Relaxed structures from a DFT study of Sb on Si's site next to interstitial N in Si (Fd-3m)

They can include metastable forms, forms that only their symmetry keeps from distorting, and reference structures, such as a clean host or a free molecule. Many lattices were held, and may come from another functional. Learned potentials proposed many of the starting structures, and made any amorphous part.

A supercell with the defect (1 N, 1 Sb and 215 Si atoms, charge +2), relaxed in r2SCAN:
217
Lattice="16.3327 0 0 0 0 16.3327 0 -16.3327 0" pbc="T T T"
N 15.938 -15.702 0.634
Si 14.17 -12.877 0.596
Si 0.672 -10.178 0.64
Si 6.165 -15.656 0.676
Si 11.536 -15.658 0.676
Si 1.308 -15.649 0.679
Si 3.549 -12.881 0.654
Si 8.848 -12.922 0.676
Si 6.158 -10.179 0.68
Si 11.549 -10.19 0.666
Si 3.4 -7.481 0.677
Si 8.851 -7.486 0.678
Si 14.293 -7.483 0.677
Si 0.681 -4.762 0.684
Si 6.148 -4.788 0.675
Si 11.546 -4.788 0.688
Si 3.507 -2.097 0.669
Si 8.846 -2.055 0.679
Si 14.194 -2.107 0.713
Si 15.241 -14.57 1.768
Si 2.153 -11.48 1.908
Si 4.829 -14.285 2.045
Si 10.192 -14.292 2.04
Si 7.502 -11.555 2.038
Si 12.882 -11.553 2.042
Si 4.772 -8.837 2.03
Si 10.206 -8.839 2.041
Si 15.657 -8.841 2.038
Si 2.043 -6.124 2.041
Si 7.491 -6.144 2.044
Si 12.933 -6.127 2.041
Si 10.18 -3.433 2.044
Si 15.643 -3.41 2.034
Si 7.503 -0.692 2.048
Si 4.818 -3.444 2.064
Si 12.831 -0.737 2.059
Si 2.236 -0.795 2.158
Sb 0.654 -13.114 3.214
Si 8.848 -15.657 3.411
Si 6.162 -12.918 3.414
Si 11.543 -12.931 3.402
Si 3.426 -10.193 3.411
Si 8.852 -10.2 3.405
Si 14.266 -10.195 3.375
Si 0.679 -7.482 3.402
Si 6.122 -7.488 3.406
Si 11.572 -7.487 3.402
Si 3.406 -4.771 3.406
Si 8.841 -4.793 3.414
Si 14.288 -4.766 3.409
Si 0.67 -2.056 3.402
Si 6.167 -2.07 3.416
Si 11.507 -2.086 3.432
Si 3.548 -15.678 3.451
Si 14.171 -15.74 3.462
Si 2.149 -14.424 4.849
Si 7.501 -14.293 4.777
Si 12.882 -14.291 4.78
Si 4.776 -11.573 4.759
Si 10.202 -11.564 4.769
Si 15.562 -11.546 4.79
Si 2.039 -8.845 4.757
Si 7.485 -8.847 4.764
Si 12.927 -8.843 4.768
Si 4.762 -6.131 4.769
Si 10.214 -6.136 4.77
Si 15.652 -6.125 4.767
Si 2.045 -3.409 4.766
Si 7.504 -3.429 4.784
Si 12.921 -3.414 4.77
Si 4.842 -0.725 4.814
Si 10.185 -0.692 4.785
Si 15.65 -0.696 4.764
Si 11.549 -15.668 6.143
Si 14.265 -12.96 6.14
Si 3.424 -12.922 6.138
Si 8.852 -12.929 6.133
Si 0.69 -10.222 6.112
Si 6.126 -10.206 6.127
Si 11.568 -10.209 6.125
Si 3.4 -7.49 6.13
Si 8.846 -7.489 6.127
Si 14.292 -7.488 6.126
Si 0.68 -4.767 6.129
Si 6.12 -4.773 6.135
Si 11.569 -4.775 6.135
Si 3.406 -2.053 6.133
Si 14.286 -2.056 6.129
Si 0.669 -15.692 6.154
Si 6.156 -15.653 6.153
Si 8.841 -2.056 6.151
Si 4.77 -14.301 7.494
Si 10.207 -14.292 7.493
Si 15.655 -14.295 7.493
Si 2.039 -11.575 7.488
Si 7.485 -11.568 7.485
Si 12.925 -11.564 7.491
Si 4.765 -8.847 7.486
Si 10.207 -8.847 7.485
Si 15.651 -8.849 7.484
Si 2.041 -6.125 7.491
Si 7.488 -6.128 7.489
Si 12.933 -6.13 7.492
Si 4.76 -3.413 7.497
Si 10.216 -3.41 7.498
Si 15.653 -3.409 7.491
Si 2.046 -0.705 7.507
Si 7.49 -0.691 7.512
Si 12.933 -0.684 7.488
Si 8.851 -15.655 8.846
Si 6.122 -12.927 8.844
Si 11.571 -12.932 8.848
Si 3.4 -10.203 8.843
Si 8.846 -10.207 8.844
Si 14.292 -10.208 8.847
Si 6.125 -7.486 8.848
Si 11.566 -7.487 8.847
Si 3.4 -15.655 8.852
Si 14.292 -15.658 8.851
Si 0.679 -12.931 8.851
Si 0.678 -7.475 8.859
Si 3.395 -4.765 8.861
Si 8.845 -4.766 8.851
Si 14.292 -4.767 8.853
Si 0.676 -2.054 8.862
Si 6.111 -2.046 8.86
Si 11.579 -2.048 8.854
Si 2.043 -14.29 10.209
Si 7.492 -14.287 10.185
Si 12.933 -14.291 10.207
Si 4.763 -11.562 10.201
Si 10.213 -11.563 10.198
Si 15.652 -11.566 10.208
Si 2.041 -8.841 10.208
Si 7.489 -8.843 10.204
Si 12.933 -8.841 10.203
Si 4.764 -6.124 10.208
Si 10.208 -6.124 10.208
Si 15.655 -6.098 10.236
Si 2.038 -3.399 10.228
Si 7.481 -3.405 10.209
Si 12.941 -3.406 10.218
Si 4.753 -0.681 10.221
Si 10.204 -0.686 10.196
Si 15.654 -0.682 10.214
Si 6.149 -15.657 11.543
Si 11.545 -15.646 11.545
Si 8.84 -12.92 11.54
Si 0.681 -15.649 11.571
Si 3.407 -12.927 11.561
Si 14.289 -12.925 11.568
Si 0.681 -10.205 11.566
Si 6.12 -10.197 11.559
Si 11.57 -10.2 11.561
Si 3.395 -7.472 11.568
Si 8.846 -7.483 11.567
Si 14.292 -7.482 11.567
Si 6.12 -4.763 11.57
Si 11.571 -4.766 11.568
Si 0.67 -4.712 11.621
Si 3.388 -2.034 11.594
Si 8.849 -2.047 11.56
Si 14.292 -2.034 11.582
Si 4.819 -14.268 12.886
Si 10.18 -14.287 12.898
Si 15.643 -14.299 12.924
Si 2.047 -11.566 12.923
Si 12.923 -11.564 12.921
Si 7.503 -11.548 12.903
Si 4.761 -8.834 12.918
Si 10.216 -8.835 12.922
Si 15.653 -8.843 12.925
Si 2.038 -6.103 12.933
Si 7.482 -6.123 12.927
Si 12.94 -6.117 12.926
Si 4.761 -3.399 12.933
Si 10.201 -3.411 12.921
Si 7.495 -0.683 12.916
Si 12.881 -0.69 12.894
Si 15.655 -3.315 13.019
Si 2.035 -0.652 12.961
Si 3.508 -15.664 14.233
Si 14.194 -15.621 14.229
Si 11.508 -12.902 14.248
Si 8.847 -15.654 14.279
Si 0.672 -12.931 14.276
Si 6.167 -12.918 14.263
Si 3.408 -10.199 14.28
Si 8.841 -10.183 14.278
Si 14.289 -10.207 14.281
Si 0.677 -7.471 14.278
Si 6.112 -7.472 14.287
Si 11.579 -7.481 14.287
Si 8.85 -4.774 14.286
Si 14.291 -4.753 14.3
Si 3.388 -4.739 14.299
Si 6.15 -2.055 14.277
Si 11.549 -2.05 14.284
Si 0.665 -1.889 14.445
Si 2.238 -14.174 15.534
Si 7.504 -14.284 15.639
Si 12.83 -14.274 15.595
Si 15.652 -11.572 15.641
Si 4.844 -11.517 15.606
Si 10.185 -11.547 15.64
Si 2.047 -8.825 15.626
Si 7.491 -8.819 15.64
Si 12.935 -8.845 15.649
Si 10.206 -6.135 15.647
Si 7.495 -3.415 15.648
Si 12.882 -3.437 15.642
Si 4.816 -0.684 15.647
Si 10.192 -0.69 15.643
Si 4.752 -6.111 15.651
Si 15.654 -6.119 15.651
Si 2.036 -3.371 15.682
Si 15.39 -0.571 15.763
